Relaxed structures from a DFT study of the aqueous cleavage of the Si-C bond of Si(CH2SiH3)F2-CH2SiH3 (a cluster model of SiC or SiCO) by HF; 3 further explicit waters

They can include metastable forms and fragments. Learned potentials proposed many of the starting structures.

The reactants' complex (2 C, 3 F, 17 H, 3 O and 3 Si atoms, singlet), relaxed in B3LYP-D4 in a continuum of water:
28
pbc="F F F"
F -0.334 -1.733 1.229
Si -0.542 -0.119 1.187
F 0.837 0.425 1.858
C -0.599 0.427 -0.562
Si -0.55 2.274 -0.909
C -1.953 0.325 2.27
Si -3.675 -0.223 1.742
F 1.481 -1.858 -2.743
O 2.637 0.646 -2.243
O 1.949 -2.582 -0.487
O 3.225 -0.344 0.265
H -1.525 0.021 -1.009
H 0.246 -0.04 -1.095
H 0.695 2.875 -0.368
H -0.604 2.516 -2.371
H -1.711 2.949 -0.272
H -1.756 -0.077 3.28
H -1.967 1.427 2.359
H -4.024 0.373 0.428
H -4.674 0.216 2.747
H -3.736 -1.702 1.621
H 1.646 -2.194 -1.788
H 2.223 -0.178 -2.572
H 3.415 0.777 -2.806
H 1.131 -2.629 0.038
H 2.449 -1.799 -0.115
H 3.061 0.119 -0.593
H 2.654 0.107 0.908

The products' complex (2 C, 3 F, 17 H, 3 O and 3 Si atoms, singlet), relaxed in B3LYP-D4 in a continuum of water:
28
pbc="F F F"
F -2.215 1.319 1.417
Si -1.03 1.278 0.175
F 0.103 1.035 -1.122
C -0.289 2.927 0.632
Si 1.158 2.789 1.81
C -0.878 -2.388 -1.893
Si -1.989 -2.895 -0.479
F -2.235 1.191 -0.941
O -0.428 -0.164 0.855
O 1.702 -1.403 0.477
O 2.607 0.13 -1.297
H -1.044 3.567 1.115
H 0.075 3.445 -0.271
H 0.753 2.136 3.083
H 2.261 1.987 1.218
H 1.705 4.131 2.145
H -0.104 -3.152 -2.067
H -1.463 -2.273 -2.821
H -2.718 -4.15 -0.813
H -3.008 -1.855 -0.18
H -1.212 -3.152 0.762
H 1.762 0.633 -1.339
H 1.516 -2.281 0.1
H 2.182 -0.831 -0.258
H 3.265 0.753 -0.948
H 0.781 -0.913 0.639
H -0.874 -0.432 1.673
H -0.382 -1.431 -1.674

An intermediate (2 C, 3 F, 17 H, 3 O and 3 Si atoms, singlet), relaxed in B3LYP-D4 in a continuum of water:
28
pbc="F F F"
F -0.589 0.563 0.774
Si 1.238 0.369 0.63
F 0.874 -0.739 -0.572
C 1.283 -0.276 2.385
Si 0.853 -2.088 2.554
C 1.36 2.163 0.112
Si 1.044 2.466 -1.705
F 2.906 0.048 0.339
O -0.988 -2.699 -1.147
O -2.404 -0.697 -0.397
O -2.994 0.656 -2.507
H 2.291 -0.136 2.808
H 0.569 0.286 3.01
H 0.947 -2.533 3.971
H 1.777 -2.939 1.757
H -0.531 -2.364 2.088
H 0.632 2.769 0.674
H 2.369 2.546 0.336
H 1.183 3.908 -2.044
H -0.33 2.049 -2.095
H 2.002 1.712 -2.557
H -1.683 -0.168 0.093
H -1 -3.445 -0.526
H -0.147 -2.231 -0.972
H -2.659 -0.159 -1.23
H -1.937 -1.556 -0.708
H -2.276 1.294 -2.665
H -3.793 1.199 -2.403
